Relaxed surfaces of HfTi5N5 (C2/m)

Miller indices refer to the conventional cell with roughly a = 9.6 Å, b = 4.3 Å, c = 6.1 Å, beta = 108.6°. A slab's termination, or an adsorbate's site, needn't be the most stable one. Unless it was free, the lattice is the bulk crystal's, which may come from another functional.

A (010) slab (5 Hf, 25 N and 25 Ti atoms), relaxed in r2SCAN:
55
Lattice="6.0427 0 0 -2.987 9.0904 0 0 0 23.6274" pbc="T T F"
N 4.529 1.59 7.439
N 1.528 4.545 7.427
N -1.473 7.5 7.439
N 1.544 1.534 7.467
N 1.512 7.556 7.467
Hf 0 0 7.554
Ti 0.102 2.98 7.639
Ti 2.954 6.11 7.639
Ti 3.021 0 7.656
Ti 2.985 2.913 7.657
Ti 0.071 6.178 7.657
N 0 0 9.632
Ti 1.519 1.546 9.664
Ti 4.558 1.586 9.68
N -0.005 3 9.68
N 3.071 3.02 9.694
Ti -1.494 4.545 9.676
Hf 1.528 4.545 9.685
N -0.016 6.07 9.694
N 3.06 6.09 9.68
Ti -1.502 7.505 9.68
Ti 1.536 7.544 9.664
Hf 0 0 11.814
Ti 3.021 0 11.814
N 1.55 1.517 11.814
N 4.508 1.522 11.814
Ti 3.01 2.918 11.814
Ti 0.043 2.971 11.814
N 1.528 4.545 11.814
Ti 3.013 6.119 11.814
Ti 0.046 6.172 11.814
N -1.452 7.568 11.814
N 1.506 7.573 11.814
Ti 4.558 1.586 13.947
N -0.005 3 13.948
N 3.071 3.02 13.934
Hf 1.528 4.545 13.942
N -0.016 6.07 13.934
N 3.06 6.09 13.948
Ti -1.502 7.505 13.947
N 0 0 13.995
Ti 1.519 1.546 13.964
Ti -1.494 4.545 13.952
Ti 1.536 7.544 13.964
Ti 3.021 0 15.971
Ti 2.985 2.913 15.971
Ti 0.102 2.98 15.988
Ti 2.954 6.11 15.988
Ti 0.071 6.178 15.971
Hf 0 0 16.074
N 1.544 1.534 16.16
N 4.529 1.59 16.188
N 1.528 4.545 16.201
N -1.473 7.5 16.188
N 1.512 7.556 16.16

A (20-1) slab (3 Hf, 15 N and 15 Ti atoms), relaxed in r2SCAN with the first 11 atoms held:
33
Lattice="4.3137 0 0 2.1569 6.4065 0 0 0 25.8316" pbc="T T F"
Ti 2.157 2.181 11.787
Hf 0 0 11.871
N 2.157 0 11.871
N 4.314 2.171 11.884
N 2.157 4.235 11.858
Ti 4.314 4.225 11.956
N 4.314 0.002 14.045
Ti 4.314 2.129 14.015
Ti 2.157 4.316 13.992
N 4.314 4.257 13.985
Ti 4.314 6.349 14.038
N 4.314 2.15 7.498
N 4.314 6.364 7.541
Hf 2.157 2.164 7.633
N 2.157 4.331 7.561
Ti 4.314 4.332 7.735
Ti 2.157 6.346 7.741
Ti 2.157 0.048 9.735
N 4.314 0.007 9.711
N 2.157 2.142 9.723
Ti 4.314 2.12 9.758
Ti 2.157 4.269 9.753
Ti 4.314 0.03 16.076
Hf 4.314 4.245 16.132
N 2.157 0.012 16.182
Ti 2.157 2.087 16.235
N 4.314 2.084 16.154
N 2.157 4.253 16.178
Ti 4.314 2.196 18.196
Ti 2.157 4.101 18.209
Ti 4.314 6.397 18.183
N 2.157 2.065 18.368
N 4.314 4.276 18.387

A (201) slab (4 Hf, 20 N and 20 Ti atoms, net moment 1.3 μB), relaxed in r2SCAN with the first 18 atoms held:
44
Lattice="4.3137 0 0 -2.1569 8.8301 0 0 0 26.8915" pbc="T T F"
N 2.157 8.299 11.16
Ti 0 8.391 11.194
N 2.157 1.539 11.648
Ti 0 1.56 11.592
N 0 3.649 12.166
Hf 2.157 3.649 12.166
Ti 0 5.739 12.739
N 2.157 5.76 12.683
Ti 2.157 7.738 13.138
N 0 7.83 13.171
Ti 2.157 1.059 13.721
N 2.157 3.118 14.271
Ti 0 3.21 14.304
Ti 2.157 5.209 14.703
N 0 5.188 14.758
Hf 0 7.299 15.276
N 2.157 7.299 15.276
N 2.157 0.579 15.794
Ti 0 2.816 7.682
N 0 4.729 7.984
Ti 2.157 4.773 8.235
N 2.157 6.716 8.515
Ti 0 6.667 8.701
Hf 2.157 8.743 9.06
N 0 8.795 9.056
Ti 2.157 2.022 9.588
N 0 2.094 9.559
Ti 0 4.117 10.077
N 2.157 4.174 10.099
Ti 2.157 6.238 10.654
Ti 0 0.555 15.784
Ti 2.157 2.589 16.229
N 0 2.614 16.284
Ti 0 4.681 16.794
N 0 6.797 17.415
Ti 2.157 6.907 17.527
Ti 2.157 0.111 17.733
N 0 0.036 17.833
Hf 0 2.129 18.314
N 2.157 2.06 18.473
Ti 2.157 4.172 18.735
N 0 4.168 18.925
Ti 0 6.011 19.235
N 2.157 6.079 19.387
